Relaxed surfaces of ReW9 (P4/mmm)

Miller indices refer to the conventional cell with roughly a = 3.2 Å, c = 31.6 Å. A slab's termination, or an adsorbate's site, needn't be the most stable one. Unless it was free, the lattice is the bulk crystal's, which may come from another functional.

A (001) slab (2 Re and 18 W atoms), relaxed in r2SCAN:
20
Lattice="4.4687 0 0 0 4.4687 0 0 0 30.5608" pbc="T T F"
Re 0 0 7.685
W 2.234 0 8.941
W 0 2.234 8.941
W 2.234 2.234 10.459
W 0 0 10.595
W 2.234 0 12.116
W 0 2.234 12.116
W 0 0 13.724
W 2.234 2.234 13.662
W 2.234 0 15.28
W 0 2.234 15.28
W 2.234 2.234 16.837
W 0 0 16.899
W 2.234 0 18.445
W 0 2.234 18.445
W 2.234 2.234 19.966
W 0 0 20.102
W 2.234 0 21.62
W 0 2.234 21.62
Re 2.234 2.234 22.876

A (112) slab (10 Re and 90 W atoms), relaxed in r2SCAN:
100
Lattice="4.4687 0 0 0 31.9557 0 0 0 25.8019" pbc="T T F"
Re 0 0.211 7.639
W 2.234 1.59 7.764
W 0 17.659 7.828
W 0 3.214 7.899
W 2.234 19.173 7.926
W 2.234 4.687 8.095
W 0 20.739 8.125
W 0 6.272 8.298
W 2.234 22.256 8.308
W 2.234 7.808 8.534
W 0 23.83 8.54
W 0 9.4 8.751
W 2.234 25.381 8.758
W 2.234 10.979 8.985
W 0 26.981 8.995
W 0 12.574 9.218
W 2.234 28.532 9.208
W 0 30.113 9.356
W 2.234 14.137 9.457
Re 0 15.704 9.635
Re 2.234 31.597 9.558
W 2.234 17.174 9.69
W 0 1.268 9.818
W 2.234 2.834 10.041
W 0 18.812 10.032
W 0 4.413 10.247
W 2.234 20.364 10.24
W 2.234 5.969 10.46
W 0 21.957 10.464
W 0 7.54 10.675
W 2.234 23.507 10.681
W 2.234 9.1 10.892
W 0 25.079 10.899
W 0 10.664 11.106
W 2.234 26.631 11.115
W 2.234 12.219 11.329
W 0 28.19 11.347
W 0 13.764 11.57
W 2.234 29.731 11.554
Re 2.234 15.316 11.799
Re 0 31.293 11.763
W 2.234 0.902 12
W 0 16.878 11.987
W 2.234 18.441 12.21
W 0 2.496 12.27
W 2.234 4.067 12.478
W 0 20.038 12.475
W 0 5.642 12.686
W 2.234 21.609 12.687
W 2.234 7.208 12.901
W 0 23.186 12.901
W 0 8.774 13.116
W 2.234 24.762 13.115
W 2.234 10.349 13.323
W 0 26.333 13.327
W 0 11.919 13.532
W 2.234 27.93 13.592
W 2.234 13.514 13.802
W 0 29.493 13.815
Re 0 15.078 14.039
Re 2.234 31.055 14.003
W 0 0.651 14.232
W 2.234 16.64 14.248
W 2.234 2.197 14.473
W 0 18.181 14.455
W 0 3.752 14.696
W 2.234 19.74 14.687
W 2.234 5.316 14.91
W 0 21.292 14.903
W 0 6.876 15.127
W 2.234 22.864 15.12
W 2.234 8.447 15.342
W 0 24.414 15.338
W 0 10.003 15.555
W 2.234 26.007 15.562
W 2.234 11.581 15.761
W 0 27.559 15.77
W 0 13.148 15.984
W 2.234 29.197 16.112
Re 2.234 14.775 16.243
Re 0 30.668 16.166
W 2.234 0.279 16.345
W 0 16.259 16.446
W 0 1.842 16.584
W 2.234 17.839 16.594
W 2.234 3.436 16.817
W 0 19.391 16.807
W 2.234 20.99 17.044
W 0 5.016 17.051
W 2.234 6.607 17.268
W 0 22.541 17.262
W 0 8.144 17.504
W 2.234 24.115 17.494
W 2.234 9.729 17.707
W 0 25.632 17.677
W 0 11.201 17.903
W 2.234 27.198 17.876
W 2.234 12.826 18.038
W 0 28.712 17.974
Re 0 14.204 18.163
